Relaxed structures from a DFT study of CoCp(CO)2 adsorbed on bare W(110)

They can include metastable forms and reference structures, such as a clean host or a free molecule. Learned potentials proposed many of the starting structures, and made any amorphous part.

A slab (C7CoH5O2W64), relaxed in r2SCAN+rVV10 with the first 32 atoms held:
79
Lattice="10.9511 0 0 -3.6504 10.3248 0 0 0 28" pbc="T T F"
W 0.913 1.291 5
W 3.65 1.291 5
W 6.388 1.291 5
W 9.126 1.291 5
W 0 3.872 5
W 2.738 3.872 5
W 5.476 3.872 5
W 8.213 3.872 5
W -0.913 6.453 5
W 1.825 6.453 5
W 4.563 6.453 5
W 7.301 6.453 5
W -1.825 9.034 5
W 0.913 9.034 5
W 3.65 9.034 5
W 6.388 9.034 5
W 0 0 7.235
W 2.738 0 7.235
W 5.476 0 7.235
W 8.213 0 7.235
W -0.913 2.581 7.235
W 1.825 2.581 7.235
W 4.563 2.581 7.235
W 7.301 2.581 7.235
W -1.825 5.162 7.235
W 0.913 5.162 7.235
W 3.65 5.162 7.235
W 6.388 5.162 7.235
W -2.738 7.744 7.235
W 0 7.744 7.235
W 2.738 7.744 7.235
W 5.476 7.744 7.235
W -0.026 3.836 9.435
W 1.85 6.49 9.435
W 0.904 1.287 9.495
W 3.632 1.308 9.489
W 6.37 1.303 9.479
W 9.108 1.27 9.458
W 2.739 3.871 9.493
W 5.453 3.883 9.489
W 8.202 3.859 9.479
W -0.906 6.448 9.498
W 7.316 6.44 9.486
W 4.563 6.462 9.495
W -1.808 9.024 9.486
W 0.921 9.049 9.479
W 6.405 9.022 9.48
W 3.664 9.058 9.458
W 0.945 5.139 11.528
W 5.467 0.007 11.627
W 7.291 2.586 11.627
W 6.386 5.178 11.646
W 5.52 7.753 11.63
W -0.928 10.321 11.647
W 4.564 10.324 11.609
W 7.306 10.278 11.629
W 4.491 2.631 11.653
W 9.991 2.553 11.663
W 9.104 5.135 11.742
W -2.716 7.728 11.66
W 0.018 7.773 11.743
W 2.748 7.797 11.664
W 1.804 2.541 11.755
W 3.68 5.195 11.754
C -0.22 4.15 12.965
C 1.477 6.574 12.967
O 0.236 2.93 13.406
O 2.781 6.545 13.405
Co -0.105 5.874 13.791
H 8.199 6.082 14.859
H -1.195 8.289 14.87
C -1.704 6.124 15.114
C -0.883 7.287 15.12
H -1.213 3.987 15.548
C -0.89 5.016 15.5
C 0.432 6.888 15.511
H 1.293 7.537 15.569
C 0.428 5.487 15.756
H 1.278 4.885 16.036

A slab (C7CoH5O2W64), relaxed in r2SCAN+rVV10 with the first 32 atoms held:
79
Lattice="10.9511 0 0 -3.6504 10.3248 0 0 0 28" pbc="T T F"
W 0.913 1.291 5
W 3.65 1.291 5
W 6.388 1.291 5
W 9.126 1.291 5
W 0 3.872 5
W 2.738 3.872 5
W 5.476 3.872 5
W 8.213 3.872 5
W -0.913 6.453 5
W 1.825 6.453 5
W 4.563 6.453 5
W 7.301 6.453 5
W -1.825 9.034 5
W 0.913 9.034 5
W 3.65 9.034 5
W 6.388 9.034 5
W 0 0 7.235
W 2.738 0 7.235
W 5.476 0 7.235
W 8.213 0 7.235
W -0.913 2.581 7.235
W 1.825 2.581 7.235
W 4.563 2.581 7.235
W 7.301 2.581 7.235
W -1.825 5.162 7.235
W 0.913 5.162 7.235
W 3.65 5.162 7.235
W 6.388 5.162 7.235
W -2.738 7.744 7.235
W 0 7.744 7.235
W 2.738 7.744 7.235
W 5.476 7.744 7.235
W 1.854 6.486 9.434
W 0.893 1.29 9.472
W 3.625 1.302 9.487
W 6.376 1.297 9.476
W 9.115 1.267 9.45
W 0.002 3.859 9.478
W 2.743 3.875 9.517
W 5.472 3.881 9.477
W 8.227 3.864 9.492
W 7.317 6.441 9.486
W -0.912 6.453 9.479
W 4.577 6.457 9.473
W -1.829 9.033 9.479
W 0.912 9.05 9.469
W 3.655 9.037 9.477
W 6.393 9.022 9.482
W -0.002 0.004 11.631
W 2.717 0.015 11.63
W 7.284 2.563 11.619
W 6.414 5.142 11.624
W 0.945 5.309 11.586
W 5.475 7.721 11.636
W -0.006 7.775 11.633
W 2.738 7.765 11.621
W 1.825 10.299 11.638
W 4.565 10.317 11.622
W 4.614 2.533 11.719
W 10.018 2.521 11.663
W 9.119 5.149 11.748
W 3.657 5.175 11.71
W -2.718 7.707 11.651
W 1.783 2.572 11.799
C 0.332 3.869 12.932
C 3.322 3.34 13.228
O -0.985 3.826 13.354
O 4.295 2.751 13.824
Co 1.936 4.356 13.894
H 2.628 7.006 14.715
H 0.057 6.223 14.899
C 2.276 6.05 15.073
C 0.921 5.644 15.188
H 4.172 4.932 15.467
C 3.093 4.961 15.491
C 0.901 4.306 15.695
H 0.016 3.709 15.848
C 2.239 3.888 15.89
H 2.565 2.912 16.212

A slab (C7CoH5O2W64), relaxed in r2SCAN+rVV10 with the first 32 atoms held:
79
Lattice="10.9511 0 0 -3.6504 10.3248 0 0 0 28" pbc="T T F"
W 0.913 1.291 5
W 3.65 1.291 5
W 6.388 1.291 5
W 9.126 1.291 5
W 0 3.872 5
W 2.738 3.872 5
W 5.476 3.872 5
W 8.213 3.872 5
W -0.913 6.453 5
W 1.825 6.453 5
W 4.563 6.453 5
W 7.301 6.453 5
W -1.825 9.034 5
W 0.913 9.034 5
W 3.65 9.034 5
W 6.388 9.034 5
W 0 0 7.235
W 2.738 0 7.235
W 5.476 0 7.235
W 8.213 0 7.235
W -0.913 2.581 7.235
W 1.825 2.581 7.235
W 4.563 2.581 7.235
W 7.301 2.581 7.235
W -1.825 5.162 7.235
W 0.913 5.162 7.235
W 3.65 5.162 7.235
W 6.388 5.162 7.235
W -2.738 7.744 7.235
W 0 7.744 7.235
W 2.738 7.744 7.235
W 5.476 7.744 7.235
W 3.627 8.99 9.439
W 0.916 1.309 9.473
W 3.654 1.292 9.473
W 6.398 1.287 9.49
W 9.134 1.303 9.47
W 0.017 3.891 9.459
W 2.752 3.869 9.478
W 5.497 3.86 9.478
W 8.225 3.864 9.5
W 1.811 6.443 9.468
W 4.548 6.443 9.478
W -0.923 6.467 9.479
W 7.297 6.457 9.479
W -1.84 9.047 9.484
W 0.91 9.021 9.483
W 6.384 9.046 9.49
W 2.704 0.013 11.639
W 5.416 0.03 11.631
W 1.825 2.591 11.629
W 4.612 2.573 11.642
W 3.669 5.147 11.614
W 6.423 5.147 11.642
W -1.824 5.219 11.628
W 0.913 5.175 11.613
W -0.007 7.765 11.646
W 4.45 10.253 11.624
W 0.01 0.036 11.726
W -0.855 2.61 11.672
W 5.541 7.703 11.676
W -2.719 7.759 11.67
W 7.32 2.6 11.763
W 2.72 7.734 11.754
C 9.276 0.986 12.932
C 4.26 8.585 13.142
O 8.866 2.23 13.38
O 3.21 8.132 13.768
Co 5.767 9.56 13.801
H 7.782 7.727 14.703
H 1.03 0.044 14.786
C 7.109 8.511 15.017
C 7.398 9.902 15.063
C 9.877 0.249 15.54
H 5.233 7.39 15.491
C 5.765 8.329 15.46
H 9.766 1.317 15.643
C 5.225 9.604 15.799
H 4.217 9.795 16.134

A slab (C7CoH5O2W64), relaxed in r2SCAN+rVV10 with the first 32 atoms held:
79
Lattice="10.9511 0 0 -3.6504 10.3248 0 0 0 28" pbc="T T F"
W 0.913 1.291 5
W 3.65 1.291 5
W 6.388 1.291 5
W 9.126 1.291 5
W 0 3.872 5
W 2.738 3.872 5
W 5.476 3.872 5
W 8.213 3.872 5
W -0.913 6.453 5
W 1.825 6.453 5
W 4.563 6.453 5
W 7.301 6.453 5
W -1.825 9.034 5
W 0.913 9.034 5
W 3.65 9.034 5
W 6.388 9.034 5
W 0 0 7.235
W 2.738 0 7.235
W 5.476 0 7.235
W 8.213 0 7.235
W -0.913 2.581 7.235
W 1.825 2.581 7.235
W 4.563 2.581 7.235
W 7.301 2.581 7.235
W -1.825 5.162 7.235
W 0.913 5.162 7.235
W 3.65 5.162 7.235
W 6.388 5.162 7.235
W -2.738 7.744 7.235
W 0 7.744 7.235
W 2.738 7.744 7.235
W 5.476 7.744 7.235
W 6.359 9.001 9.434
W 0.911 1.303 9.478
W 3.636 1.299 9.492
W 6.391 1.281 9.477
W 9.121 1.288 9.517
W 0.019 3.872 9.472
W 2.749 3.895 9.451
W 5.488 3.865 9.476
W 8.239 3.86 9.487
W 7.301 6.437 9.469
W -0.908 6.454 9.479
W 1.82 6.465 9.482
W 4.559 6.45 9.477
W -1.826 9.034 9.479
W 0.896 9.046 9.487
W 3.637 9.03 9.473
W 5.45 0.02 11.624
W 4.58 2.599 11.619
W -1.805 5.147 11.63
W 0.915 5.158 11.631
W 3.648 5.17 11.622
W 6.388 5.188 11.638
W 5.476 7.722 11.621
W 8.22 7.712 11.633
W 2.738 7.767 11.636
W 7.269 10.178 11.586
W 2.745 0.014 11.749
W 1.845 2.641 11.664
W 7.25 2.629 11.719
W -0.02 7.78 11.651
W 4.557 10.312 11.71
W -0.87 2.59 11.799
C 0.581 1.292 12.932
C 8.543 1.825 13.229
O 1.898 1.337 13.356
O 7.568 2.409 13.825
Co 9.928 0.807 13.893
H 5.679 8.456 14.704
H -2.739 9.34 14.924
C 5.986 9.425 15.068
C 7.322 9.884 15.202
H 7.693 0.141 15.434
C 8.771 0.155 15.472
C -0.018 0.897 15.709
C 9.577 1.261 15.883
H 0.841 1.528 15.876
H 9.208 2.225 16.198

A slab (C7CoH5O2W64), relaxed in r2SCAN+rVV10 with the first 32 atoms held:
79
Lattice="10.9511 0 0 -3.6504 10.3248 0 0 0 28" pbc="T T F"
W 0.913 1.291 5
W 3.65 1.291 5
W 6.388 1.291 5
W 9.126 1.291 5
W 0 3.872 5
W 2.738 3.872 5
W 5.476 3.872 5
W 8.213 3.872 5
W -0.913 6.453 5
W 1.825 6.453 5
W 4.563 6.453 5
W 7.301 6.453 5
W -1.825 9.034 5
W 0.913 9.034 5
W 3.65 9.034 5
W 6.388 9.034 5
W 0 0 7.235
W 2.738 0 7.235
W 5.476 0 7.235
W 8.213 0 7.235
W -0.913 2.581 7.235
W 1.825 2.581 7.235
W 4.563 2.581 7.235
W 7.301 2.581 7.235
W -1.825 5.162 7.235
W 0.913 5.162 7.235
W 3.65 5.162 7.235
W 6.388 5.162 7.235
W -2.738 7.744 7.235
W 0 7.744 7.235
W 2.738 7.744 7.235
W 5.476 7.744 7.235
W 0.931 1.305 9.454
W 3.657 1.3 9.466
W 6.396 1.291 9.477
W 9.137 1.284 9.486
W -0.01 3.882 9.482
W 2.734 3.881 9.475
W 5.474 3.869 9.475
W 8.207 3.861 9.459
W 4.553 6.442 9.458
W 7.289 6.44 9.467
W -0.92 6.462 9.48
W 1.811 6.472 9.495
W -1.812 9.044 9.499
W 3.67 9.018 9.498
W 6.393 9.018 9.483
W 0.913 9.061 9.46
W 8.18 0.04 11.646
W -0.903 2.564 11.628
W 1.825 2.596 11.61
W 4.556 2.573 11.626
W 7.298 2.568 11.63
W 0.955 5.141 11.638
W 3.656 5.171 11.63
W 6.376 5.16 11.611
W -2.715 7.685 11.641
W 2.738 7.755 11.634
W 1.82 10.319 11.623
W -0.002 0.03 11.679
W 2.744 0.027 11.709
W 9.1 5.134 11.706
W -0.022 7.738 11.788
W 5.509 7.739 11.788
C -0.579 6.325 13.081
C 6.959 8.849 13.097
Co -2.169 9.179 13.613
O 5.953 8.255 13.732
O -1.045 5.461 13.851
H 3.414 0.779 14.537
H 0.366 8.487 14.754
C -0.918 10.318 14.826
C -0.596 8.929 14.961
C 1.374 0.158 15.215
H 0.814 1.08 15.191
C -1.751 8.244 15.435
H -1.832 7.182 15.605
C -2.783 9.203 15.593
H 7.151 8.991 15.883

A slab (C7CoH5O2W64), relaxed in r2SCAN+rVV10 with the first 32 atoms held:
79
Lattice="10.9511 0 0 -3.6504 10.3248 0 0 0 28" pbc="T T F"
W 0.913 1.291 5
W 3.65 1.291 5
W 6.388 1.291 5
W 9.126 1.291 5
W 0 3.872 5
W 2.738 3.872 5
W 5.476 3.872 5
W 8.213 3.872 5
W -0.913 6.453 5
W 1.825 6.453 5
W 4.563 6.453 5
W 7.301 6.453 5
W -1.825 9.034 5
W 0.913 9.034 5
W 3.65 9.034 5
W 6.388 9.034 5
W 0 0 7.235
W 2.738 0 7.235
W 5.476 0 7.235
W 8.213 0 7.235
W -0.913 2.581 7.235
W 1.825 2.581 7.235
W 4.563 2.581 7.235
W 7.301 2.581 7.235
W -1.825 5.162 7.235
W 0.913 5.162 7.235
W 3.65 5.162 7.235
W 6.388 5.162 7.235
W -2.738 7.744 7.235
W 0 7.744 7.235
W 2.738 7.744 7.235
W 5.476 7.744 7.235
W 2.712 3.83 9.431
W 0.902 1.283 9.478
W 3.652 1.271 9.471
W 6.377 1.294 9.495
W 9.114 1.303 9.491
W -0.023 3.879 9.481
W 5.464 3.869 9.484
W 8.186 3.872 9.474
W 1.838 6.442 9.49
W -0.901 6.471 9.456
W 4.573 6.46 9.468
W 7.318 6.471 9.463
W -1.814 9.038 9.476
W 0.935 9.018 9.492
W 3.661 9.026 9.51
W 6.402 9.053 9.459
W 8.196 0.055 11.634
W 1.801 2.554 11.601
W 10.031 2.569 11.648
W 3.576 5.057 11.588
W 0.921 5.152 11.635
W 0.033 7.737 11.633
W -2.742 7.765 11.624
W -0.896 10.317 11.631
W 1.85 10.293 11.65
W 7.293 10.317 11.635
W 4.549 2.553 11.704
W 7.251 2.611 11.688
W 6.445 5.226 11.685
W 9.114 5.175 11.719
W 5.516 7.747 11.689
W 2.763 7.751 11.762
C 4.758 6.04 12.938
O 4.368 7.281 13.41
C -1.239 4.399 13.472
Co 5.265 4.261 13.564
O -0.976 3.981 14.537
H 4.489 1.668 14.55
H 7.117 2.306 14.553
C 4.905 2.633 14.802
C 6.303 2.974 14.804
C 4.181 3.76 15.28
C 6.428 4.313 15.273
H 3.108 3.832 15.371
H 7.351 4.863 15.369
C 5.118 4.795 15.556
H 4.873 5.795 15.882

A slab (C7CoH5O2W64), relaxed in r2SCAN+rVV10 with the first 32 atoms held:
79
Lattice="10.9511 0 0 -3.6504 10.3248 0 0 0 28" pbc="T T F"
W 0.913 1.291 5
W 3.65 1.291 5
W 6.388 1.291 5
W 9.126 1.291 5
W 0 3.872 5
W 2.738 3.872 5
W 5.476 3.872 5
W 8.213 3.872 5
W -0.913 6.453 5
W 1.825 6.453 5
W 4.563 6.453 5
W 7.301 6.453 5
W -1.825 9.034 5
W 0.913 9.034 5
W 3.65 9.034 5
W 6.388 9.034 5
W 0 0 7.235
W 2.738 0 7.235
W 5.476 0 7.235
W 8.213 0 7.235
W -0.913 2.581 7.235
W 1.825 2.581 7.235
W 4.563 2.581 7.235
W 7.301 2.581 7.235
W -1.825 5.162 7.235
W 0.913 5.162 7.235
W 3.65 5.162 7.235
W 6.388 5.162 7.235
W -2.738 7.744 7.235
W 0 7.744 7.235
W 2.738 7.744 7.235
W 5.476 7.744 7.235
W 0.919 1.302 9.47
W 3.66 1.287 9.48
W 6.4 1.287 9.483
W 9.137 1.29 9.489
W -0.003 3.876 9.475
W 2.741 3.862 9.479
W 5.474 3.857 9.464
W 8.196 3.883 9.493
W 1.811 6.444 9.458
W 4.553 6.433 9.463
W -0.924 6.467 9.48
W 7.288 6.452 9.484
W 0.927 9.029 9.485
W 6.4 9.04 9.487
W -1.818 9.052 9.463
W 3.658 9.054 9.457
W 2.747 0.002 11.62
W -0.905 2.593 11.632
W 1.83 2.571 11.627
W 4.588 2.567 11.636
W 7.321 2.576 11.636
W 3.665 5.119 11.614
W -1.776 5.155 11.64
W 0.89 5.163 11.623
W 5.397 7.763 11.607
W 0.021 0.019 11.697
W -0.021 7.749 11.654
W 2.703 7.711 11.714
W -2.716 7.751 11.7
W 1.837 10.311 11.652
W 4.569 10.32 11.695
W 6.387 5.186 11.789
C 6.894 6.955 13.103
C 3.042 6.765 13.453
Co 6.488 8.786 13.554
O 6.623 5.821 13.737
H 8.277 0.479 14.398
H -0.035 1.086 14.461
O 3.239 6.232 14.482
C 10.476 0.138 14.738
C 5.425 10.134 14.699
C 5.266 8.822 15.235
H 4.34 8.28 15.326
C 7.515 9.35 15.289
H -2.367 9.268 15.414
C 6.555 8.342 15.587
H 6.772 7.353 15.961

A slab (C7CoH5O2W64), relaxed in rev-vdW-DF2 with the first 32 atoms held:
79
Lattice="10.9873 0 0 -3.6624 10.3589 0 0 0 28.0924" pbc="T T F"
W 0.916 1.295 5.016
W 3.662 1.295 5.016
W 6.409 1.295 5.016
W 9.156 1.295 5.016
W 0 3.885 5.016
W 2.747 3.885 5.016
W 5.494 3.885 5.016
W 8.24 3.885 5.016
W -0.916 6.474 5.016
W 1.831 6.474 5.016
W 4.578 6.474 5.016
W 7.325 6.474 5.016
W -1.831 9.064 5.016
W 0.916 9.064 5.016
W 3.662 9.064 5.016
W 6.409 9.064 5.016
W 0 0 7.259
W 2.747 0 7.259
W 5.494 0 7.259
W 8.24 0 7.259
W -0.916 2.59 7.259
W 1.831 2.59 7.259
W 4.578 2.59 7.259
W 7.325 2.59 7.259
W -1.831 5.179 7.259
W 0.916 5.179 7.259
W 3.662 5.179 7.259
W 6.409 5.179 7.259
W -2.747 7.77 7.259
W 0 7.77 7.259
W 2.747 7.77 7.259
W 5.494 7.77 7.259
W 0.908 1.292 9.524
W 3.644 1.312 9.518
W 6.39 1.309 9.506
W 9.137 1.272 9.484
W -0.027 3.847 9.459
W 2.748 3.884 9.522
W 5.471 3.896 9.518
W 8.23 3.873 9.506
W -0.907 6.468 9.53
W 1.858 6.513 9.459
W 4.578 6.483 9.524
W 7.341 6.46 9.515
W -1.812 9.054 9.515
W 0.923 9.078 9.505
W 3.677 9.09 9.484
W 6.428 9.051 9.507
W 8.241 0 11.642
W 0.953 5.154 11.559
W 5.486 0.007 11.659
W 4.507 2.64 11.69
W 7.316 2.595 11.659
W 10.02 2.561 11.692
W 6.411 5.196 11.682
W -2.724 7.753 11.692
W 2.757 7.828 11.691
W 5.539 7.783 11.661
W 7.328 10.312 11.661
W -0.93 10.352 11.682
W 1.815 2.545 11.787
W 3.7 5.211 11.787
W 9.13 5.155 11.777
W 0.014 7.802 11.776
C -0.225 4.169 12.998
C 1.489 6.593 12.998
O 0.24 2.94 13.437
O 2.801 6.567 13.439
Co -0.1 5.9 13.827
H 8.228 6.012 14.932
H -1.296 8.299 14.897
C -1.704 6.104 15.176
C -0.935 7.307 15.157
C 0.406 6.971 15.538
H -1.112 3.986 15.646
C -0.833 5.035 15.573
H 1.243 7.664 15.584
C 0.467 5.571 15.812
H 1.351 5.01 16.102

A slab (C7CoH5O2W64), relaxed in vdW-DF2 with the first 32 atoms held:
79
Lattice="11.2424 0 0 -3.7475 10.5994 0 0 0 28.7448" pbc="T T F"
W 0.937 1.325 5.133
W 3.747 1.325 5.133
W 6.558 1.325 5.133
W 9.369 1.325 5.133
W 0 3.975 5.133
W 2.811 3.975 5.133
W 5.622 3.975 5.133
W 8.431 3.975 5.133
W -0.937 6.625 5.133
W 1.873 6.625 5.133
W 4.684 6.625 5.133
W 7.495 6.625 5.133
W -1.874 9.274 5.133
W 0.937 9.274 5.133
W 3.747 9.274 5.133
W 6.558 9.274 5.133
W 0 0 7.428
W 2.811 0 7.428
W 5.622 0 7.428
W 8.431 0 7.428
W -0.937 2.65 7.428
W 1.873 2.65 7.428
W 4.684 2.65 7.428
W 7.495 2.65 7.428
W -1.874 5.299 7.428
W 0.937 5.299 7.428
W 3.747 5.299 7.428
W 6.558 5.299 7.428
W -2.811 7.95 7.428
W 0 7.95 7.428
W 2.811 7.95 7.428
W 5.622 7.95 7.428
W 3.728 1.344 9.74
W 6.538 1.339 9.728
W 9.349 1.303 9.706
W -0.026 3.937 9.69
W 2.81 3.975 9.746
W 5.597 3.987 9.74
W 8.422 3.962 9.73
W 7.513 6.609 9.738
W 1.902 6.665 9.688
W -1.854 9.264 9.738
W 0.945 9.288 9.729
W 3.762 9.301 9.706
W 6.577 9.261 9.731
W 0.926 1.323 9.751
W -0.928 6.617 9.756
W 4.683 6.636 9.75
W 0.973 5.277 11.849
W 5.616 0.01 11.928
W 7.485 2.651 11.929
W 5.662 7.967 11.935
W 4.686 10.598 11.912
W 7.492 10.552 11.934
W 10.236 2.614 11.973
W 4.611 2.701 11.963
W 3.794 5.318 12.048
W 6.565 5.317 11.957
W -2.787 7.933 11.966
W 2.824 8.026 11.974
W -0.953 10.591 11.957
W 1.872 2.596 12.052
W 9.329 5.281 12.057
W 0.003 7.994 12.055
C -0.271 4.298 13.305
C 1.446 6.799 13.31
O 0.202 3.053 13.736
O 2.774 6.761 13.744
Co -0.109 6.023 14.203
H 8.508 5.988 15.513
H -1.411 8.344 15.45
C -1.686 6.136 15.716
C -0.988 7.381 15.684
C 0.385 7.121 16.011
H 1.174 7.855 16.041
H -0.955 4.058 16.146
C -0.741 5.112 16.07
C 0.535 5.72 16.263
H 1.452 5.214 16.516

A slab (C7CoH5O2W64), relaxed in rev-vdW-DF2 with the first 32 atoms held:
79
Lattice="10.9873 0 0 -3.6624 10.3589 0 0 0 28.0924" pbc="T T F"
W 0.916 1.295 5.016
W 3.662 1.295 5.016
W 6.409 1.295 5.016
W 9.156 1.295 5.016
W 0 3.885 5.016
W 2.747 3.885 5.016
W 5.494 3.885 5.016
W 8.24 3.885 5.016
W -0.916 6.474 5.016
W 1.831 6.474 5.016
W 4.578 6.474 5.016
W 7.325 6.474 5.016
W -1.831 9.064 5.016
W 0.916 9.064 5.016
W 3.662 9.064 5.016
W 6.409 9.064 5.016
W 0 0 7.259
W 2.747 0 7.259
W 5.494 0 7.259
W 8.24 0 7.259
W -0.916 2.59 7.259
W 1.831 2.59 7.259
W 4.578 2.59 7.259
W 7.325 2.59 7.259
W -1.831 5.179 7.259
W 0.916 5.179 7.259
W 3.662 5.179 7.259
W 6.409 5.179 7.259
W -2.747 7.77 7.259
W 0 7.77 7.259
W 2.747 7.77 7.259
W 5.494 7.77 7.259
W 0.904 1.288 9.507
W 3.663 1.275 9.497
W 6.399 1.299 9.523
W 9.143 1.308 9.518
W 2.719 3.842 9.458
W -0.022 3.893 9.509
W 5.48 3.884 9.516
W 8.212 3.886 9.501
W -0.905 6.493 9.484
W 1.846 6.464 9.518
W 4.59 6.482 9.496
W 7.343 6.492 9.489
W 0.939 9.046 9.521
W -1.819 9.068 9.504
W 3.674 9.055 9.539
W 6.424 9.083 9.485
W 1.807 2.562 11.638
W 3.584 5.074 11.619
W 8.229 0.056 11.667
W 4.565 2.558 11.733
W 7.28 2.619 11.72
W 10.062 2.579 11.677
W 0.923 5.169 11.667
W 6.468 5.243 11.717
W -2.749 7.792 11.658
W 0.038 7.764 11.667
W 5.54 7.776 11.719
W 1.855 10.33 11.686
W -0.898 10.353 11.665
W 7.318 10.353 11.669
W 9.142 5.193 11.753
W 2.77 7.781 11.793
C 4.78 6.059 12.97
O 4.375 7.306 13.443
C -1.245 4.469 13.539
Co 5.275 4.272 13.602
H 4.582 1.632 14.591
H 7.197 2.375 14.629
O -0.992 4.104 14.632
C 4.959 2.62 14.847
C 6.347 3.015 14.87
C 4.182 3.72 15.319
C 6.415 4.36 15.345
H 3.099 3.748 15.402
H 7.321 4.949 15.461
C 5.078 4.794 15.611
H 4.789 5.788 15.944

A slab (C7CoH5O2W64), relaxed in vdW-DF2 with the first 32 atoms held:
79
Lattice="11.2424 0 0 -3.7475 10.5994 0 0 0 28.7448" pbc="T T F"
W 0.937 1.325 5.133
W 3.747 1.325 5.133
W 6.558 1.325 5.133
W 9.369 1.325 5.133
W 0 3.975 5.133
W 2.811 3.975 5.133
W 5.622 3.975 5.133
W 8.431 3.975 5.133
W -0.937 6.625 5.133
W 1.873 6.625 5.133
W 4.684 6.625 5.133
W 7.495 6.625 5.133
W -1.874 9.274 5.133
W 0.937 9.274 5.133
W 3.747 9.274 5.133
W 6.558 9.274 5.133
W 0 0 7.428
W 2.811 0 7.428
W 5.622 0 7.428
W 8.431 0 7.428
W -0.937 2.65 7.428
W 1.873 2.65 7.428
W 4.684 2.65 7.428
W 7.495 2.65 7.428
W -1.874 5.299 7.428
W 0.937 5.299 7.428
W 3.747 5.299 7.428
W 6.558 5.299 7.428
W -2.811 7.95 7.428
W 0 7.95 7.428
W 2.811 7.95 7.428
W 5.622 7.95 7.428
W 0.927 1.318 9.733
W 3.75 1.305 9.724
W 6.547 1.328 9.746
W 9.358 1.336 9.739
W 2.781 3.93 9.678
W -0.026 3.985 9.734
W 5.606 3.976 9.747
W 8.404 3.975 9.722
W -0.923 6.642 9.708
W 1.889 6.615 9.74
W 4.699 6.631 9.722
W 7.515 6.638 9.718
W -1.862 9.28 9.73
W 0.96 9.257 9.744
W 6.575 9.292 9.708
W 3.761 9.264 9.764
W 2.831 -0.001 11.941
W 11.236 0 11.944
W 8.426 0.058 11.939
W 1.848 2.624 11.915
W 10.301 2.641 11.947
W 3.655 5.195 11.9
W 0.945 5.284 11.935
W 0.05 7.944 11.94
W -2.817 7.977 11.932
W 4.678 2.63 12.01
W 7.471 2.666 11.981
W 6.616 5.343 12.019
W 9.343 5.321 12.047
W 5.686 7.953 11.994
W 1.898 10.579 11.964
W 2.815 7.981 12.061
C 4.864 6.198 13.271
O 4.495 7.459 13.751
Co 5.359 4.409 13.976
C -1.636 5.042 14.074
H 4.896 1.719 15.128
O -1.538 4.895 15.23
H 7.385 2.77 15.308
C 5.133 2.742 15.371
C 6.46 3.3 15.475
H 3.125 3.657 15.748
C 4.198 3.758 15.738
C 6.334 4.659 15.89
C 4.936 4.942 16.042
H 7.146 5.348 16.054
H 4.513 5.896 16.314
